Relaxed structures from a DFT study of interstitial Hf near the interface of monoclinic HfO2(001) on amorphous SiO2

They can include metastable forms and reference structures, such as a clean host or a free molecule. Learned potentials proposed many of the starting structures, and made any amorphous part.

A periodic cell (Hf51O178Si39, charge +3, net moment 1 μB), relaxed in r2SCAN:
268
Lattice="11.4649 0 0 0.1224 11.5557 0 0 0 26.6217" pbc="T T T"
O 0.593 4.124 0.028
O 10.5 1.812 0.105
O 7.858 8.784 0.054
O 1.393 6.866 0.195
O 4.131 10.81 0.236
O 0.81 9.368 0.434
O 7.487 0.296 0.5
O 9.717 5.252 0.589
O 2.858 2.252 0.669
O 5.439 6.978 0.692
Hf 3.51 6.685 0.941
Hf 10.035 9.03 0.998
Hf 7.726 4.495 1.082
Hf 5.721 0.002 1.16
Hf 0.828 2.265 1.158
Hf 9.167 0.806 1.387
Hf 4.482 3.162 1.532
Hf 0.195 5.602 1.597
Hf 6.841 7.91 1.649
Hf 2.411 10.223 1.614
O 8.329 2.772 1.711
O 1.246 0.373 1.812
O 3.681 4.933 1.871
O 6.019 9.727 1.932
O 10.763 7.406 1.996
O 7.8 6.129 2.338
O 3.297 8.428 2.338
O 5.514 1.545 2.4
O 10.158 10.727 2.386
O 0.978 3.783 2.525
O 10.825 1.776 2.707
O 6.302 4.074 2.66
O 8.658 8.664 2.66
O 1.763 6.3 2.791
O 3.978 11.042 2.796
O 8.061 0.577 3.197
O 10.442 5.171 3.232
O 3.575 2.875 3.334
O 1.305 9.805 3.277
O 5.882 7.555 3.436
Hf 0.205 0.076 3.701
Hf 7.173 2.388 3.698
Hf 9.542 6.997 3.708
Hf 2.6 4.672 3.811
Hf 4.883 9.351 3.753
Hf 1.768 7.972 4.124
Hf 8.671 10.321 4.105
Hf 3.959 1.053 4.199
Hf 10.897 3.378 4.16
Hf 6.332 5.689 4.171
O 1.948 0.791 4.453
O 8.89 3.072 4.453
O 4.348 5.375 4.499
O 6.664 10.019 4.467
O 11.255 7.586 4.556
O 5.896 1.374 5.032
O 8.248 5.961 5.046
O 10.556 10.589 5.025
O 1.331 3.647 5.125
O 3.651 8.274 5.069
O 11.158 1.504 5.329
O 6.63 3.818 5.325
O 8.976 8.424 5.334
O 2.08 6.104 5.402
O 4.405 10.742 5.358
O 10.516 4.403 5.944
O 1.381 8.984 5.905
O 8.29 11.338 5.881
O 3.602 2.038 5.99
O 5.978 6.625 6.011
Hf 6.301 10.977 6.342
Hf 1.575 1.756 6.364
Hf 8.51 4.087 6.357
Hf 3.951 6.37 6.402
Hf 10.862 8.645 6.371
Hf 9.903 0.441 6.741
Hf 5.354 2.786 6.768
Hf 0.779 5.09 6.843
Hf 7.715 7.378 6.795
Hf 3.111 9.672 6.768
O 2.146 11.458 7.05
O 8.972 2.264 7.111
O 4.396 4.563 7.148
O 6.746 9.156 7.101
O 11.336 6.886 7.232
O 10.896 10.296 7.636
O 6.225 1.063 7.66
O 1.665 3.365 7.735
O 8.589 5.677 7.725
O 4.025 7.98 7.728
O 4.793 10.537 7.939
O 0.103 1.305 7.954
O 7.024 3.648 7.974
O 2.462 5.931 8.041
O 9.359 8.217 8.014
O 8.819 0.096 8.504
O 2.019 9.314 8.506
O 4.321 2.471 8.566
O 11.162 4.728 8.618
O 6.677 7.055 8.654
Hf 7.915 1.895 8.929
Hf 1.098 11.129 8.916
Hf 3.337 4.235 9.021
Hf 5.674 8.831 8.97
Hf 10.228 6.542 9.096
Hf 4.703 0.62 9.323
Hf 0.168 2.917 9.416
Hf 9.383 9.842 9.393
Hf 7.098 5.236 9.46
Hf 2.494 7.574 9.494
O 2.707 0.292 9.67
O 7.393 9.558 9.731
O 9.642 2.454 9.856
O 5.099 4.915 9.876
O 0.534 7.105 9.931
O 11.271 10.15 10.21
O 6.6 0.871 10.262
O 2.042 3.205 10.326
O 8.977 5.379 10.355
O 4.444 7.761 10.382
O 7.334 3.316 10.538
O 5.14 10.262 10.524
O 0.466 1.016 10.564
O 2.842 5.636 10.66
O 9.69 7.949 10.709
O 4.322 1.635 11.095
O 2.12 8.848 11.115
O 8.981 10.979 11.14
O 11.258 3.881 11.264
O 6.723 6.136 11.497
Hf 2.315 1.242 11.575
Hf 9.213 3.632 11.603
Hf 7.061 10.5 11.628
Hf 4.711 5.937 11.674
Hf 0.11 8.263 11.735
Hf 6.133 2.224 11.829
Hf 10.644 0.002 11.871
Hf 3.87 9.489 11.926
Hf 1.563 4.615 12.075
O 3.014 11.152 12.341
Hf 8.375 7.058 12.434
O 7.505 8.793 12.376
O 5.013 3.893 12.515
O 1.456 6.899 12.605
O 11.013 9.846 12.719
O 9.648 1.685 12.794
O 7.223 0.691 12.89
O 2.556 2.919 12.886
O 9.328 4.987 13.048
O 4.015 7.712 12.998
O 7.622 3.091 13.065
O 5.451 10.549 13.101
O 0.721 0.698 13.17
O 10.451 7.108 13.187
O 3.275 5.412 13.309
O 4.802 1.638 13.633
Si 4.011 3.144 13.598
Si 2.714 6.915 13.626
Si 8.266 1.723 13.673
O 0.445 4.798 13.657
Si 10.559 5.607 13.926
Si 5.049 0.083 14.277
O 1.617 9.882 14.296
O 7.944 6.915 14.369
Si 0.862 11.352 14.513
O 10.798 11.086 15.044
O 3.915 3.566 15.111
O 2.31 7.462 15.092
O 3.928 11.103 15.109
O 8.239 1.673 15.29
O 8.998 9.087 15.311
O 6.171 0.257 15.41
O 10.321 5.391 15.501
Si 1.622 8.86 15.573
Si 8.192 7.726 15.736
O 1.538 0.465 15.773
Si 10.307 9.796 15.917
O 11.536 8.72 15.989
Si 6.922 1.401 16.261
O 6.064 2.78 16.407
Si 2.93 11.179 16.366
Si 4.683 3.629 16.526
O 6.798 8.058 16.463
O 2.467 9.65 16.724
O 4.877 5.199 16.84
O 9.023 6.98 16.941
Si 10.207 5.887 17.029
O 9.93 10.291 17.39
O 0.146 6.54 17.498
O 3.478 0.367 17.627
O 3.659 3.014 17.601
O 7.179 0.818 17.745
O 4.593 7.738 17.693
Si 6.083 8.382 17.86
Si 4.216 6.179 17.958
O 9.932 4.707 18.142
O 2.63 5.995 18.052
O 6.217 9.971 18.065
Si 3.137 1.745 18.429
O 1.541 1.777 18.632
Si 1.191 6.298 18.697
Si 7 11.169 18.817
Si 9.986 10.559 18.963
O 10.814 0.276 19.219
O 6.664 7.69 19.235
O 4.901 5.724 19.359
O 8.445 10.764 19.448
Si 10.682 4.313 19.548
O 0.659 5.05 19.582
O 1.269 7.604 19.634
Si 0.354 1.439 19.679
O 10.665 9.303 19.738
O 3.942 1.784 19.828
O 10.896 2.744 19.794
O 5.874 0.017 20.026
Si 6.14 6.434 20.103
O 7.359 5.411 20.327
Si 0.606 8.843 20.388
O 1.707 10.045 20.378
Si 4.715 0.789 20.832
O 9.809 4.772 20.839
O 1.095 0.989 21.072
Si 8.333 4.769 21.433
Si 2.034 11.195 21.472
O 3.648 11.457 21.538
O 5.542 6.796 21.6
O 7.779 3.276 21.841
O 5.535 1.599 21.988
O 0.318 8.455 21.955
O 5.37 4.174 22.113
Si 6.323 2.913 22.459
Si 5.088 5.665 22.653
O 8.318 5.713 22.781
O 1.398 10.647 22.892
O 3.579 5.694 23.197
Si 0.493 9.346 23.276
O 10.536 9.784 23.908
O 5.979 5.835 24.023
Si 7.502 6.322 24.012
O 6.536 2.764 24.101
O 7.581 7.927 24.114
O 1.696 4.397 24.288
O 9.936 0.723 24.351
O 10.856 3.136 24.456
Si 3.213 4.869 24.543
O 1.169 8.434 24.463
O 3.505 10.804 24.507
O 8.071 10.422 24.581
O 4.08 3.46 24.773
O 10.848 5.655 24.82
Si 9.642 10.774 24.794
Si 0.294 4.346 25.035
Si 10.939 1.689 25.132
Si 7.311 9.12 25.159
Si 5.521 2.905 25.324
O 5.687 9.358 25.291
O 1.061 1.364 25.378
O 8.17 5.792 25.438
Si 4.164 9.785 25.532
Hf 3.004 0.913 25.586
O 3.486 5.721 25.847
Si 9.726 6.178 25.847
Si 1.446 8.274 26.018
O 5.072 1.53 26.138
O 10.088 7.71 26.081
O 3.141 8.609 26.132
O 9.941 10.716 26.405
O 6.063 3.796 26.614

A periodic cell (Hf51O178Si39), relaxed in r2SCAN:
268
Lattice="11.4649 0 0 0.1224 11.5557 0 0 0 26.6217" pbc="T T T"
O 0.542 4.094 0.028
O 10.451 1.852 0.109
O 7.848 8.871 0.123
O 1.204 6.773 0.238
O 6.093 3.963 0.287
O 7.462 0.286 0.496
O 9.629 5.264 0.539
O 3.718 11.223 0.469
O 2.772 2.307 0.591
O 0.602 9.307 0.558
O 5.444 7.012 0.709
Hf 3.526 6.759 0.918
Hf 5.721 11.447 0.917
Hf 10 9.011 0.998
Hf 0.851 2.188 1.145
Hf 7.683 4.434 1.22
Hf 4.531 3.119 1.307
Hf 9.121 0.782 1.38
Hf 0.126 5.545 1.579
Hf 2.442 10.081 1.607
O 3.607 4.908 1.746
Hf 6.811 7.937 1.696
O 1.199 0.267 1.772
O 8.303 2.671 1.82
O 5.891 9.72 1.95
O 10.631 7.335 2.002
O 5.439 1.421 2.306
O 7.74 6.145 2.431
O 10.116 10.682 2.401
O 0.92 3.733 2.52
O 3.279 8.309 2.534
O 10.817 1.712 2.735
O 8.609 8.65 2.72
O 6.328 4.018 2.839
O 1.651 6.24 2.841
O 3.838 10.895 2.968
O 8.063 0.514 3.234
O 10.337 5.092 3.233
O 3.576 2.846 3.257
O 1.247 9.717 3.323
O 5.865 7.532 3.488
Hf 7.153 2.302 3.695
Hf 2.608 4.601 3.71
Hf 9.494 6.944 3.707
Hf 0.327 11.548 3.653
Hf 4.845 9.311 3.817
Hf 3.942 1.041 4.087
Hf 10.872 3.315 4.129
Hf 1.756 7.907 4.136
Hf 8.658 10.29 4.099
Hf 6.314 5.652 4.179
O 1.92 0.789 4.432
O 8.86 2.998 4.512
O 4.316 5.363 4.493
O 6.655 9.982 4.501
O 11.218 7.535 4.573
O 5.853 1.308 5.025
O 10.537 10.536 5.046
O 1.309 3.61 5.098
O 8.219 5.905 5.109
O 3.635 8.222 5.168
O 11.139 1.453 5.35
O 6.607 3.762 5.403
O 2.06 6.052 5.429
O 8.943 8.367 5.378
O 4.397 10.693 5.436
O 3.585 2.019 5.945
O 1.361 8.933 5.949
O 8.276 11.313 5.912
O 10.501 4.358 5.955
O 5.954 6.582 6.062
Hf 1.571 1.722 6.312
Hf 6.287 10.938 6.337
Hf 8.491 4.037 6.356
Hf 3.924 6.334 6.393
Hf 10.843 8.603 6.353
Hf 9.899 0.401 6.718
Hf 5.321 2.733 6.731
Hf 0.763 5.045 6.792
Hf 7.698 7.327 6.796
Hf 3.099 9.63 6.771
O 8.974 2.224 7.149
O 6.729 9.111 7.132
O 2.129 11.425 7.056
O 4.37 4.515 7.155
O 11.31 6.837 7.243
O 6.21 1.036 7.671
O 1.649 3.34 7.722
O 10.879 10.263 7.653
O 8.577 5.637 7.771
O 4.006 7.938 7.782
O 0.096 1.277 7.964
O 7.018 3.61 8.009
O 9.351 8.18 8.045
O 4.788 10.498 7.982
O 2.446 5.902 8.059
O 8.812 0.06 8.525
O 2.006 9.285 8.536
O 4.284 2.419 8.561
O 11.147 4.692 8.632
O 6.669 7.017 8.697
Hf 7.913 1.86 8.921
Hf 1.087 11.1 8.895
Hf 3.325 4.196 8.993
Hf 5.67 8.792 8.973
Hf 10.232 6.504 9.082
Hf 4.704 0.585 9.309
Hf 0.161 2.883 9.386
Hf 7.099 5.191 9.446
Hf 9.379 9.816 9.372
Hf 2.5 7.539 9.474
O 2.706 0.24 9.686
O 7.395 9.519 9.753
O 9.638 2.423 9.883
O 5.094 4.879 9.879
O 0.532 7.087 9.937
O 11.26 10.113 10.218
O 6.593 0.827 10.272
O 2.026 3.163 10.316
O 8.965 5.369 10.409
O 4.434 7.719 10.412
O 5.144 10.219 10.55
O 0.46 0.979 10.557
O 7.333 3.281 10.55
O 2.832 5.592 10.659
O 9.689 7.911 10.739
O 4.319 1.611 11.093
O 2.118 8.834 11.128
O 8.973 10.948 11.153
O 11.257 3.86 11.271
Hf 2.314 1.201 11.546
O 6.716 6.104 11.534
Hf 9.217 3.617 11.602
Hf 7.064 10.451 11.63
Hf 4.712 5.91 11.654
Hf 0.119 8.245 11.723
Hf 6.133 2.186 11.814
Hf 10.756 11.525 11.849
Hf 3.857 9.461 11.93
Hf 1.559 4.582 12.05
Hf 8.413 7.018 12.386
O 7.531 8.75 12.395
O 3.04 11.144 12.379
O 5.011 3.848 12.515
O 1.467 6.88 12.6
O 11.02 9.828 12.73
O 9.649 1.652 12.807
O 7.219 0.664 12.9
O 2.541 2.883 12.86
O 4.019 7.705 13.026
O 0.713 0.671 13.15
O 7.614 3.069 13.061
O 9.358 4.931 13.099
O 5.47 10.5 13.123
O 10.485 7.068 13.177
O 3.287 5.389 13.301
O 4.781 1.588 13.63
Si 3.995 3.091 13.566
Si 2.722 6.885 13.618
Si 8.261 1.705 13.661
O 0.48 4.774 13.671
Si 10.593 5.583 13.943
Si 5.046 0.045 14.274
O 1.626 9.85 14.285
O 8.067 6.914 14.366
Si 0.862 11.319 14.479
O 3.859 3.496 15.081
O 2.312 7.427 15.094
O 3.953 11.025 15.131
O 10.813 11.065 15.057
O 8.226 1.69 15.285
O 6.157 0.27 15.414
O 10.411 5.407 15.541
O 8.972 9.138 15.464
Si 1.616 8.823 15.554
O 1.553 0.452 15.722
Si 8.237 7.7 15.745
O 11.523 8.665 15.937
Si 10.346 9.797 15.968
Si 6.906 1.425 16.243
Si 2.914 11.151 16.346
O 6.023 2.791 16.405
O 6.79 7.933 16.404
Si 4.622 3.622 16.487
O 4.787 5.21 16.727
O 2.421 9.633 16.723
O 9.054 6.961 16.97
Si 10.267 5.9 17.069
O 10.171 10.325 17.469
O 3.43 0.365 17.605
O 3.592 3.022 17.566
O 0.172 6.606 17.566
O 4.589 7.773 17.616
O 7.208 0.854 17.724
Si 6.091 8.398 17.766
Si 4.235 6.208 17.886
O 6.306 9.988 17.856
O 2.656 6.056 18.09
O 10.024 4.723 18.198
Si 3.106 1.744 18.409
O 1.52 1.777 18.688
Si 7.028 11.147 18.727
Si 1.234 6.38 18.755
Si 10.052 10.602 19.039
O 5.028 5.721 19.207
O 6.653 7.795 19.178
O 10.772 0.376 19.384
O 8.465 10.737 19.378
Si 10.745 4.402 19.646
O 0.726 5.134 19.651
O 1.322 7.699 19.669
Si 0.382 1.496 19.812
O 3.977 1.781 19.755
O 10.73 9.385 19.876
O 5.956 11.449 19.894
O 10.98 2.842 19.96
Si 6.171 6.507 20.029
O 7.449 5.568 20.268
O 1.786 10.132 20.441
Si 0.696 8.923 20.487
Si 4.815 0.817 20.739
O 9.872 4.962 20.89
O 1.175 1.029 21.169
Si 8.385 5.054 21.479
O 5.48 6.861 21.463
O 3.78 11.517 21.533
O 5.824 1.707 21.629
Si 2.169 11.256 21.554
O 7.839 3.583 21.947
O 5.313 4.238 21.916
O 0.484 8.522 22.049
Si 6.349 3.056 22.326
Si 5.044 5.721 22.529
O 8.315 6.145 22.696
O 1.64 10.667 23.005
O 3.538 5.777 23.053
Si 0.652 9.391 23.399
O 5.982 5.847 23.843
O 3.878 1.575 23.946
O 6.327 2.752 23.929
O 10.676 9.888 23.911
Si 7.405 6.549 23.987
O 7.187 8.124 24.239
O 9.921 0.767 24.344
O 1.701 4.609 24.322
O 11.078 3.052 24.407
Si 3.203 5.154 24.521
O 8.163 10.441 24.538
O 1.233 8.473 24.601
Si 4.946 2.525 24.726
Si 4.217 9.744 24.679
O 10.75 5.58 24.782
Si 9.703 10.808 24.806
O 4.165 3.916 24.953
Si 0.311 4.366 25.045
Si 10.963 1.653 25.173
O 8.128 5.955 25.318
Si 7.234 9.352 25.287
Hf 2.992 0.73 25.478
O 0.992 1.073 25.5
O 5.766 10.057 25.621
O 3.394 6.226 25.664
Si 9.664 6.194 25.805
O 10.053 7.725 26.036
O 5.008 1.672 26.152
Si 1.371 8.245 26.191
O 9.951 10.741 26.413
O 2.912 8.701 26.607

A periodic cell (Hf51O178Si39), relaxed in r2SCAN:
268
Lattice="11.4649 0 0 0.1224 11.5557 0 0 0 26.6217" pbc="T T T"
O 0.37 4.07 0.038
O 10.373 1.806 0.077
O 1.075 6.635 0.114
O 2.868 8.441 0.072
O 7.843 8.88 0.093
O 3.599 10.918 0.133
O 9.58 5.296 0.541
O 0.605 9.247 0.49
O 2.67 2.691 0.579
O 7.352 0.236 0.662
O 5.535 6.831 0.763
Hf 3.602 6.66 0.957
Hf 10 9.017 0.985
Hf 5.511 11.497 1.037
Hf 0.757 2.207 1.129
Hf 7.685 4.503 1.159
Hf 9.049 0.773 1.369
Hf 4.491 2.958 1.525
Hf 2.426 9.979 1.535
Hf 0.116 5.54 1.584
O 1.274 0.286 1.713
O 8.281 2.748 1.738
Hf 6.833 7.95 1.675
O 3.618 4.871 1.86
O 5.806 9.626 1.869
O 10.625 7.34 1.984
O 7.776 6.121 2.439
O 10.126 10.678 2.372
O 5.645 1.405 2.508
O 0.915 3.753 2.537
O 3.316 8.296 2.569
O 10.833 1.721 2.71
O 6.282 4.043 2.703
O 8.604 8.656 2.701
O 1.656 6.272 2.804
O 3.927 10.917 2.78
O 10.344 5.111 3.249
O 8.193 0.599 3.313
O 3.573 2.819 3.348
O 1.259 9.709 3.268
O 5.921 7.545 3.5
Hf 0.356 11.552 3.605
Hf 7.148 2.332 3.696
Hf 2.6 4.627 3.712
Hf 9.504 6.954 3.702
Hf 4.859 9.295 3.772
Hf 3.979 0.979 4.085
Hf 10.889 3.323 4.13
Hf 1.775 7.911 4.131
Hf 8.685 10.312 4.083
Hf 6.321 5.649 4.158
O 1.95 0.739 4.416
O 6.667 10.043 4.434
O 8.885 3.055 4.483
O 4.329 5.374 4.492
O 11.232 7.549 4.557
O 10.571 10.546 5.021
O 5.896 1.307 5.084
O 1.325 3.606 5.112
O 8.226 5.916 5.102
O 3.656 8.221 5.167
O 11.164 1.456 5.323
O 6.605 3.77 5.344
O 2.067 6.057 5.407
O 8.956 8.379 5.361
O 4.388 10.696 5.362
O 1.375 8.948 5.928
O 8.303 11.264 5.935
O 3.605 1.985 5.955
O 10.518 4.364 5.961
O 5.969 6.568 6.053
Hf 1.594 1.719 6.294
Hf 8.508 4.049 6.327
Hf 10.857 8.611 6.337
Hf 6.301 10.956 6.303
Hf 3.943 6.336 6.38
Hf 9.925 0.405 6.698
Hf 5.334 2.726 6.724
Hf 0.782 5.045 6.792
Hf 7.711 7.334 6.776
Hf 3.114 9.632 6.756
O 2.14 11.421 7.047
O 8.973 2.219 7.111
O 4.374 4.51 7.137
O 6.719 9.107 7.09
O 11.326 6.845 7.229
O 10.897 10.267 7.64
O 6.231 1.029 7.678
O 1.668 3.336 7.722
O 8.592 5.644 7.755
O 4.019 7.942 7.774
O 0.111 1.282 7.949
O 4.795 10.511 7.942
O 7.029 3.619 7.974
O 2.46 5.906 8.045
O 9.362 8.189 8.031
O 8.851 0.078 8.525
O 2.019 9.287 8.52
O 4.311 2.428 8.561
O 11.171 4.701 8.627
O 6.687 7.03 8.683
Hf 7.928 1.865 8.898
Hf 5.684 8.8 8.946
Hf 1.103 11.104 8.883
Hf 3.34 4.2 8.982
Hf 10.245 6.511 9.068
Hf 4.722 0.586 9.297
Hf 0.18 2.888 9.376
Hf 7.116 5.197 9.42
Hf 9.395 9.826 9.359
Hf 2.512 7.544 9.462
O 2.72 0.252 9.673
O 7.406 9.542 9.726
O 9.652 2.442 9.859
O 5.108 4.896 9.861
O 0.542 7.095 9.926
O 11.276 10.117 10.211
O 6.612 0.835 10.265
O 2.043 3.171 10.315
O 8.978 5.368 10.38
O 4.449 7.731 10.396
O 7.343 3.29 10.526
O 5.153 10.23 10.524
O 0.474 0.986 10.552
O 2.843 5.601 10.65
O 9.697 7.913 10.735
O 4.335 1.611 11.088
O 2.13 8.836 11.116
O 8.991 10.947 11.15
O 11.271 3.866 11.263
Hf 2.329 1.212 11.539
O 6.733 6.115 11.523
Hf 9.229 3.63 11.578
Hf 4.728 5.923 11.637
Hf 7.074 10.47 11.61
Hf 0.127 8.25 11.714
Hf 6.147 2.199 11.798
Hf 10.775 11.529 11.845
Hf 3.87 9.47 11.909
Hf 1.572 4.59 12.044
Hf 8.411 7.036 12.394
O 7.527 8.766 12.379
O 3.041 11.146 12.361
O 5.025 3.863 12.498
O 1.473 6.89 12.598
O 11.044 9.833 12.727
O 9.663 1.657 12.793
O 7.23 0.673 12.888
O 2.56 2.894 12.862
O 7.632 3.079 13.042
O 4.032 7.716 13.009
O 9.355 4.955 13.072
O 5.47 10.518 13.109
O 0.725 0.684 13.157
O 10.484 7.086 13.19
O 3.299 5.401 13.291
O 4.807 1.612 13.627
Si 8.276 1.713 13.645
Si 4.016 3.113 13.561
Si 2.736 6.899 13.606
O 0.481 4.785 13.661
Si 10.591 5.589 13.93
Si 5.061 0.064 14.264
O 1.648 9.874 14.291
O 8.031 6.941 14.375
Si 0.876 11.337 14.489
O 3.899 3.533 15.076
O 2.34 7.446 15.085
O 3.96 11.086 15.136
O 10.826 11.067 15.06
O 8.239 1.699 15.271
O 6.183 0.26 15.402
O 10.378 5.381 15.522
O 9.003 9.128 15.471
Si 1.649 8.842 15.555
O 1.554 0.466 15.748
Si 8.229 7.712 15.761
O 0.096 8.678 15.954
Si 10.372 9.797 15.974
Si 6.927 1.417 16.234
O 6.037 2.776 16.413
Si 2.93 11.178 16.361
Si 4.646 3.622 16.492
O 6.808 8.001 16.459
O 2.463 9.648 16.721
O 4.831 5.202 16.772
O 9.033 6.935 16.969
Si 10.242 5.869 17.051
O 0.152 6.574 17.531
O 10.186 10.323 17.474
O 3.441 0.375 17.638
O 3.598 3.022 17.557
O 4.582 7.765 17.627
O 7.235 0.839 17.712
Si 6.071 8.414 17.817
Si 4.217 6.203 17.898
O 2.633 6.029 18.043
O 6.248 10.008 17.96
O 10.008 4.694 18.187
Si 3.138 1.762 18.44
Si 1.216 6.369 18.718
O 1.559 1.793 18.753
Si 7.044 11.173 18.759
Si 10.069 10.602 19.044
O 6.601 7.792 19.235
O 4.941 5.74 19.269
O 10.79 0.379 19.378
O 8.482 10.737 19.385
Si 10.724 4.396 19.643
O 0.695 5.152 19.649
O 1.329 7.708 19.598
Si 0.389 1.496 19.841
O 4.046 1.844 19.769
O 10.732 9.382 19.887
O 5.923 0.012 19.965
O 10.985 2.844 19.978
Si 6.107 6.503 20.078
O 7.378 5.548 20.284
O 1.782 10.125 20.417
Si 0.708 8.903 20.462
Si 4.824 0.86 20.786
O 9.822 4.953 20.87
O 1.148 1.006 21.21
Si 8.336 5.013 21.466
O 5.43 6.842 21.53
O 3.757 11.53 21.478
Si 2.155 11.228 21.555
O 5.716 1.688 21.858
O 7.814 3.522 21.899
O 5.321 4.229 22.013
O 0.534 8.447 22.014
Si 6.351 3.049 22.431
Si 5.003 5.704 22.599
O 8.238 6.082 22.707
O 1.674 10.582 22.987
O 3.497 5.705 23.136
Si 0.725 9.291 23.381
O 5.924 5.867 23.931
O 10.753 9.755 23.934
Si 7.373 6.553 24.001
O 6.527 2.89 24.054
O 7.186 8.135 24.218
Si 4.66 10.322 24.196
O 4.013 0.296 24.3
O 10.123 0.664 24.282
O 10.971 3.048 24.393
O 1.653 4.484 24.371
Si 3.172 4.956 24.55
O 8.273 10.419 24.47
O 1.329 8.367 24.567
O 4.094 3.583 24.747
O 10.695 5.575 24.747
Si 9.814 10.744 24.779
Si 0.22 4.341 25.053
Si 11.001 1.652 25.18
Si 7.298 9.392 25.249
Si 5.561 3.113 25.312
O 8.096 5.96 25.334
O 5.868 10.178 25.464
O 1.069 1.292 25.627
O 3.472 5.885 25.786
Si 9.647 6.214 25.794
Hf 3.149 1.112 25.944
O 10.026 7.743 26.001
O 5.169 1.804 26.231
Si 1.354 8.119 26.165
O 9.951 10.728 26.398
O 6.134 4.015 26.55
